Relaxed structures: LaMo2Si2C

In LaMo2Si2C, every Si atom was replaced by Ga, Ge or Sn. Each began in the structure of LaMo2Si2C, and the atoms and the lattice relaxed within its symmetry.

LaMo2Si2C (P4/mmm), relaxed in HSE12s (our DFT code):
{"group": "P4/mmm", "cell": {"a": 4.198, "c": 5.475}, "sites": [["C", "1b", 0, 0, 0.5], ["La", "1a", 0, 0, 0], ["Mo", "2e", 0, 0.5, 0.5], ["Si", "2h", 0.5, 0.5, 0.2231]]}

LaMo2Ga2C (P4/mmm), relaxed in PBEsol (our DFT code):
{"group": "P4/mmm", "cell": {"a": 4.178, "c": 5.793}, "sites": [["C", "1b", 0, 0, 0.5], ["Ga", "2h", 0.5, 0.5, 0.217], ["La", "1a", 0, 0, 0], ["Mo", "2e", 0, 0.5, 0.5]]}

LaMo2Ga2C (P4/mmm), relaxed in vdW-DF3-opt2 (Quantum ESPRESSO):
{"group": "P4/mmm", "cell": {"a": 4.199, "c": 5.822}, "sites": [["C", "1b", 0, 0, 0.5], ["Ga", "2h", 0.5, 0.5, 0.217], ["La", "1a", 0, 0, 0], ["Mo", "2e", 0, 0.5, 0.5]]}

LaMo2Ga2C (P4/mmm), relaxed in r2SCAN+SOC (our DFT code):
{"group": "P4/mmm", "cell": {"a": 4.206, "c": 5.859}, "sites": [["C", "1b", 0, 0, 0.5], ["Ga", "2h", 0.5, 0.5, 0.2178], ["La", "1a", 0, 0, 0], ["Mo", "2e", 0, 0.5, 0.5]]}

LaMo2Ga2C (P4/mmm), relaxed in HSE06 (our DFT code):
{"group": "P4/mmm", "cell": {"a": 4.186, "c": 5.858}, "sites": [["C", "1b", 0, 0, 0.5], ["Ga", "2h", 0.5, 0.5, 0.219], ["La", "1a", 0, 0, 0], ["Mo", "2e", 0, 0.5, 0.5]]}

LaMo2Ga2C (P4/mmm), relaxed in HSE12s (our DFT code):
{"group": "P4/mmm", "cell": {"a": 4.179, "c": 5.867}, "sites": [["C", "1b", 0, 0, 0.5], ["Ga", "2h", 0.5, 0.5, 0.2191], ["La", "1a", 0, 0, 0], ["Mo", "2e", 0, 0.5, 0.5]]}

LaMo2Ge2C (P4/mmm), relaxed in PBEsol (our DFT code):
{"group": "P4/mmm", "cell": {"a": 4.225, "c": 5.571}, "sites": [["C", "1b", 0, 0, 0.5], ["Ge", "2h", 0.5, 0.5, 0.2232], ["La", "1a", 0, 0, 0], ["Mo", "2e", 0, 0.5, 0.5]]}

LaMo2Ge2C (P4/mmm), relaxed in vdW-DF3-opt2 (Quantum ESPRESSO):
{"group": "P4/mmm", "cell": {"a": 4.246, "c": 5.602}, "sites": [["C", "1b", 0, 0, 0.5], ["Ge", "2h", 0.5, 0.5, 0.2228], ["La", "1a", 0, 0, 0], ["Mo", "2e", 0, 0.5, 0.5]]}

LaMo2Ge2C (P4/mmm), relaxed in r2SCAN+SOC (our DFT code):
{"group": "P4/mmm", "cell": {"a": 4.256, "c": 5.63}, "sites": [["C", "1b", 0, 0, 0.5], ["Ge", "2h", 0.5, 0.5, 0.223], ["La", "1a", 0, 0, 0], ["Mo", "2e", 0, 0.5, 0.5]]}

LaMo2Ge2C (P4/mmm), relaxed in HSE06 (our DFT code):
{"group": "P4/mmm", "cell": {"a": 4.23, "c": 5.618}, "sites": [["C", "1b", 0, 0, 0.5], ["Ge", "2h", 0.5, 0.5, 0.2224], ["La", "1a", 0, 0, 0], ["Mo", "2e", 0, 0.5, 0.5]]}

LaMo2Ge2C (P4/mmm), relaxed in HSE12s (our DFT code):
{"group": "P4/mmm", "cell": {"a": 4.222, "c": 5.623}, "sites": [["C", "1b", 0, 0, 0.5], ["Ge", "2h", 0.5, 0.5, 0.2219], ["La", "1a", 0, 0, 0], ["Mo", "2e", 0, 0.5, 0.5]]}

LaMo2Sn2C (P4/mmm), unstable to distortion according to a learned potential, relaxed in PBEsol (our DFT code):
{"group": "P4/mmm", "cell": {"a": 4.311, "c": 6.116}, "sites": [["C", "1b", 0, 0, 0.5], ["La", "1a", 0, 0, 0], ["Mo", "2e", 0, 0.5, 0.5], ["Sn", "2h", 0.5, 0.5, 0.2243]]}

LaMo2Sn2C (P4/mmm), unstable to distortion according to a learned potential, relaxed in vdW-DF3-opt2 (Quantum ESPRESSO):
{"group": "P4/mmm", "cell": {"a": 4.335, "c": 6.154}, "sites": [["C", "1b", 0, 0, 0.5], ["La", "1a", 0, 0, 0], ["Mo", "2e", 0, 0.5, 0.5], ["Sn", "2h", 0.5, 0.5, 0.2243]]}

LaMo2Sn2C (P4/mmm), unstable to distortion according to a learned potential, relaxed in r2SCAN+SOC (our DFT code):
{"group": "P4/mmm", "cell": {"a": 4.349, "c": 6.169}, "sites": [["C", "1b", 0, 0, 0.5], ["La", "1a", 0, 0, 0], ["Mo", "2e", 0, 0.5, 0.5], ["Sn", "2h", 0.5, 0.5, 0.2249]]}

LaMo2Sn2C (P4/mmm), unstable to distortion according to a learned potential, relaxed in HSE06 (our DFT code):
{"group": "P4/mmm", "cell": {"a": 4.321, "c": 6.146}, "sites": [["C", "1b", 0, 0, 0.5], ["La", "1a", 0, 0, 0], ["Mo", "2e", 0, 0.5, 0.5], ["Sn", "2h", 0.5, 0.5, 0.2245]]}

LaMo2Sn2C (P4/mmm), unstable to distortion according to a learned potential, relaxed in HSE12s (our DFT code):
{"group": "P4/mmm", "cell": {"a": 4.316, "c": 6.148}, "sites": [["C", "1b", 0, 0, 0.5], ["La", "1a", 0, 0, 0], ["Mo", "2e", 0, 0.5, 0.5], ["Sn", "2h", 0.5, 0.5, 0.2243]]}

LaMo2Ga2C (P4/mmm), held on the lattice of LaMo2Si2C, relaxed in r2SCAN (our DFT code):
{"group": "P4/mmm", "cell": {"a": 4.236, "c": 5.48}, "sites": [["C", "1b", 0, 0, 0.5], ["Ga", "2h", 0.5, 0.5, 0.2197], ["La", "1a", 0, 0, 0], ["Mo", "2e", 0, 0.5, 0.5]]}

LaMo2Ga2C (P4/mmm), held on the lattice of LaMo2Si2C, relaxed in PBEsol (our DFT code):
{"group": "P4/mmm", "cell": {"a": 4.203, "c": 5.431}, "sites": [["C", "1b", 0, 0, 0.5], ["Ga", "2h", 0.5, 0.5, 0.219], ["La", "1a", 0, 0, 0], ["Mo", "2e", 0, 0.5, 0.5]]}

LaMo2Ga2C (P4/mmm), held on the lattice of LaMo2Si2C, relaxed in vdW-DF3-opt2 (Quantum ESPRESSO):
{"group": "P4/mmm", "cell": {"a": 4.227, "c": 5.465}, "sites": [["C", "1b", 0, 0, 0.5], ["Ga", "2h", 0.5, 0.5, 0.2189], ["La", "1a", 0, 0, 0], ["Mo", "2e", 0, 0.5, 0.5]]}

LaMo2Ga2C (P4/mmm), held on the lattice of LaMo2Si2C, relaxed in r2SCAN+SOC (our DFT code):
{"group": "P4/mmm", "cell": {"a": 4.235, "c": 5.481}, "sites": [["C", "1b", 0, 0, 0.5], ["Ga", "2h", 0.5, 0.5, 0.2197], ["La", "1a", 0, 0, 0], ["Mo", "2e", 0, 0.5, 0.5]]}

LaMo2Ga2C (P4/mmm), held on the lattice of LaMo2Si2C, relaxed in HSE06 (our DFT code):
{"group": "P4/mmm", "cell": {"a": 4.205, "c": 5.472}, "sites": [["C", "1b", 0, 0, 0.5], ["Ga", "2h", 0.5, 0.5, 0.2192], ["La", "1a", 0, 0, 0], ["Mo", "2e", 0, 0.5, 0.5]]}

LaMo2Ga2C (P4/mmm), held on the lattice of LaMo2Si2C, relaxed in HSE12s (our DFT code):
{"group": "P4/mmm", "cell": {"a": 4.198, "c": 5.475}, "sites": [["C", "1b", 0, 0, 0.5], ["Ga", "2h", 0.5, 0.5, 0.2196], ["La", "1a", 0, 0, 0], ["Mo", "2e", 0, 0.5, 0.5]]}
